Relaxed crystal structures

FeCr2O4 (Fd-3m), relaxed in PBE:
{"group": "Fd-3m", "origin": 2, "cell": {"a": 8.388}, "sites": [["Fe", "8a", 0.125, 0.125, 0.125], ["Cr", "16d", 0.5, 0.5, 0.5], ["O", "32e", 0.2613, 0.2613, 0.2613]]}

Fe2O (Pn-3m), relaxed in PBE:
{"group": "Pn-3m", "origin": 2, "cell": {"a": 4.272}, "sites": [["Fe", "4b", 0, 0, 0], ["O", "2a", 0.25, 0.25, 0.25]]}
